Relaxed structures from a DFT study of a free-standing (011) film of 7 cation layers cut from antipolar orthorhombic (Pbca) ZrO2; indexed on a 10.1 × 5.3 × 5.1 Å cell, bare

They can include metastable forms, forms that only their symmetry keeps from distorting, and reference structures, such as a clean host or a free molecule. Many lattices were held, and may come from another functional. Learned potentials proposed many of the starting structures, and made any amorphous part.

A film (56 O and 28 Zr atoms), relaxed in r2SCAN+rVV10:
84
Lattice="7.3182 0 0 0 10.0684 0 0 0 26.5" pbc="T T F"
O 1.299 0.649 7.008
O 1.475 6.005 7.052
O 6.204 3.069 7.528
O 5.081 5.439 7.596
O 4.881 0.457 7.69
Zr 3.273 6.34 7.804
O 5.949 7.986 7.761
Zr 2.93 1.264 7.933
Zr 6.836 1.305 7.929
Zr 6.972 6.325 7.918
O 3.266 3.199 8.145
O 3.101 8.169 8.522
Zr 5.092 3.826 9.116
O 1.124 1.966 9.164
Zr 5.044 8.989 9.302
O 7.066 4.817 9.409
O 3.202 5.343 9.5
O 7.026 9.833 9.542
O 0.571 7.177 9.559
O 3.26 0.255 9.695
O 5.722 2.039 9.811
Zr 1.665 3.772 9.842
Zr 1.597 8.89 9.904
O 5.153 7.155 10.33
O 3.196 2.999 10.853
Zr 6.928 6.197 11.244
Zr 6.898 1.184 11.301
O 5.305 4.794 11.323
O 2.492 7.946 11.421
O 5.175 9.824 11.362
O 1.499 0.233 11.468
O 1.608 5.276 11.453
Zr 3.576 6.163 11.501
Zr 3.524 1.172 11.637
O 0.468 3.003 11.57
O 7.12 8.001 12.202
O 5.23 2.036 12.487
O 4.479 7.109 13.124
Zr 1.509 3.888 13.173
O 3.474 4.784 13.179
O 7.094 5.287 13.183
Zr 1.468 8.914 13.21
O 7.158 0.254 13.312
Zr 5.463 3.879 13.285
Zr 5.425 8.922 13.324
O 3.46 9.821 13.317
O 2.451 2.074 13.373
O 1.705 7.07 14.006
O 7.131 2.967 14.294
Zr 3.409 6.209 14.857
O 6.471 8.039 14.924
O 5.326 0.241 15.043
Zr 3.357 1.129 14.994
O 5.434 5.269 15.026
O 4.443 2.91 15.073
O 1.758 4.79 15.133
Zr 0.036 6.218 15.193
O 1.628 9.826 15.173
Zr 0.006 1.163 15.251
O 3.74 8.036 15.64
O 1.783 2.121 16.166
Zr 5.338 3.856 16.589
O 1.214 7.071 16.683
Zr 5.27 8.807 16.655
O 3.674 5.29 16.798
O 6.365 2.144 16.935
O 3.73 0.307 16.996
O 7.226 4.799 16.955
O 7.186 9.851 17.086
Zr 1.889 3.957 17.193
O 5.809 7 17.331
Zr 1.845 8.86 17.374
O 3.835 3.139 17.972
O 3.665 8.229 18.349
Zr 7.28 1.289 18.576
Zr 0.096 6.34 18.568
Zr 4.003 6.296 18.563
Zr 3.656 1.31 18.688
O 0.992 2.946 18.735
O 2.053 5.489 18.806
O 1.852 0.402 18.896
O 0.73 8.103 18.962
O 5.455 0.972 19.438
O 5.636 5.69 19.492

A film (56 O and 28 Zr atoms), relaxed in r2SCAN+rVV10:
84
Lattice="7.3182 0 0 0 10.0684 0 0 0 26.8" pbc="T T F"
O 1.5 7.036 7.014
O 5.189 5.544 7.89
Zr 3.105 6.184 7.912
O 5.062 0.483 8.031
O 4.113 3.107 7.952
O 1.56 4.906 8.144
Zr 7.207 6.412 8.088
O 6.207 8.142 8.104
O 1.576 10.062 8.158
Zr 7.04 0.979 8.379
Zr 3.209 1.443 8.5
O 1.217 2.388 8.643
O 3.313 7.871 8.963
Zr 5.068 4.023 9.486
Zr 5.084 8.812 9.596
O 6.954 4.887 9.739
O 3.361 5.237 9.847
O 6.137 2.196 9.852
Zr 1.586 3.965 9.933
O 0.652 7.164 9.881
O 3.458 0.093 10.022
Zr 1.692 8.906 9.962
O 7.051 9.867 9.983
O 3.278 2.635 10.388
O 5.226 7.16 10.776
Zr 6.942 6.205 11.535
O 1.538 0.26 11.644
Zr 6.915 1.22 11.636
O 0.656 2.952 11.724
O 5.289 4.791 11.677
O 1.627 5.265 11.712
O 2.521 7.977 11.704
O 5.226 9.867 11.694
Zr 3.555 6.221 11.791
Zr 3.543 1.114 11.876
O 7.115 7.985 12.55
O 5.205 2.159 12.591
Zr 1.488 3.901 13.43
Zr 1.496 8.903 13.404
O 3.436 4.801 13.459
O 7.096 5.28 13.47
O 4.447 7.12 13.479
O 7.194 0.266 13.574
O 2.545 2.132 13.554
Zr 5.433 3.925 13.595
Zr 5.44 8.908 13.596
O 3.474 9.836 13.579
O 1.689 7.091 14.301
O 7.134 2.923 14.471
Zr 3.352 1.143 15.24
Zr 3.375 6.225 15.161
O 6.425 8.037 15.246
O 5.325 0.245 15.291
O 4.463 2.911 15.349
O 5.427 5.273 15.33
O 1.737 4.795 15.42
O 1.639 9.842 15.415
Zr 0.016 1.152 15.519
Zr 0.024 6.227 15.485
O 3.668 8.038 16.01
O 1.781 2.145 16.387
Zr 5.326 3.858 16.894
Zr 5.27 8.817 16.93
O 1.2 7.065 16.967
O 3.663 5.289 17.096
O 3.738 0.328 17.247
O 6.378 2.152 17.198
O 7.21 4.804 17.248
O 7.2 9.856 17.34
Zr 1.88 3.967 17.479
O 5.79 7.015 17.63
Zr 1.87 8.858 17.614
O 3.824 3.124 18.252
O 3.659 8.264 18.667
Zr 7.288 1.276 18.841
Zr 3.997 6.325 18.854
Zr 0.091 6.36 18.857
Zr 3.664 1.289 18.959
O 0.995 2.936 19.005
O 1.858 0.398 19.148
O 2.041 5.498 19.088
O 0.73 8.12 19.223
O 5.469 0.948 19.7
O 5.621 5.71 19.786

A film (56 O and 28 Zr atoms), relaxed in r2SCAN+rVV10:
84
Lattice="7.3182 0 0 0 10.0684 0 0 0 26.3" pbc="T T F"
O 1.298 0.665 6.979
O 1.44 5.961 7.048
O 6.188 3.071 7.537
O 5.054 5.424 7.607
O 4.881 0.453 7.668
O 5.95 7.97 7.747
Zr 3.24 6.301 7.797
Zr 2.927 1.274 7.905
Zr 6.828 1.309 7.905
Zr 6.946 6.296 7.918
O 3.254 3.211 8.089
O 3.097 8.139 8.499
O 1.12 1.962 9.149
Zr 5.047 3.806 9.137
Zr 5.042 8.977 9.275
O 7.037 4.804 9.426
O 3.173 5.339 9.511
O 7.031 9.822 9.507
O 0.562 7.159 9.552
O 3.261 0.235 9.656
O 5.716 2.019 9.803
Zr 1.642 3.765 9.845
Zr 1.593 8.877 9.861
O 5.141 7.148 10.337
O 3.257 2.991 10.749
Zr 6.908 6.185 11.241
Zr 6.908 1.173 11.271
O 5.279 4.787 11.338
O 5.19 9.816 11.331
O 1.509 0.226 11.424
O 2.476 7.931 11.403
O 1.595 5.266 11.473
Zr 3.567 6.154 11.51
Zr 3.551 1.173 11.588
O 0.497 2.99 11.551
O 7.117 7.99 12.192
O 5.236 2.025 12.486
Zr 1.476 8.896 13.144
Zr 1.48 3.898 13.191
O 3.442 4.79 13.205
O 7.047 5.308 13.197
O 4.444 7.114 13.151
O 7.168 0.247 13.273
O 2.509 2.111 13.305
Zr 5.437 3.877 13.306
Zr 5.429 8.92 13.324
O 3.483 9.821 13.267
O 1.681 7.107 14.078
O 7.133 2.973 14.248
Zr 3.426 1.147 14.922
Zr 3.375 6.213 14.876
O 6.466 8.034 14.911
O 5.34 0.208 15.045
O 5.381 5.186 15.04
O 4.497 2.881 15.122
O 1.668 4.819 15.143
O 1.674 9.864 15.065
Zr 7.295 1.171 15.186
Zr 7.262 6.197 15.248
O 3.667 8.051 15.711
O 1.802 2.149 16.032
Zr 5.291 3.856 16.701
O 3.475 5.234 16.816
O 1.083 7.151 16.823
Zr 5.405 8.689 16.81
O 7.263 9.879 16.867
O 3.709 0.336 16.957
O 6.447 2.173 16.987
O 5.732 6.71 16.965
Zr 2.016 8.905 16.971
O 7.212 4.732 17.07
Zr 1.783 3.825 17.177
O 3.762 3.115 17.958
O 3.639 8.127 18.246
Zr 7.185 0.998 18.533
Zr 7.097 6.463 18.526
Zr 3.679 6.211 18.579
Zr 3.405 1.279 18.673
O 1.312 2.468 18.742
O 6.576 8.352 18.709
O 1.761 10.025 18.738
O 1.773 5.611 18.965
O 5.285 0.992 19.321
O 5.41 5.551 19.313
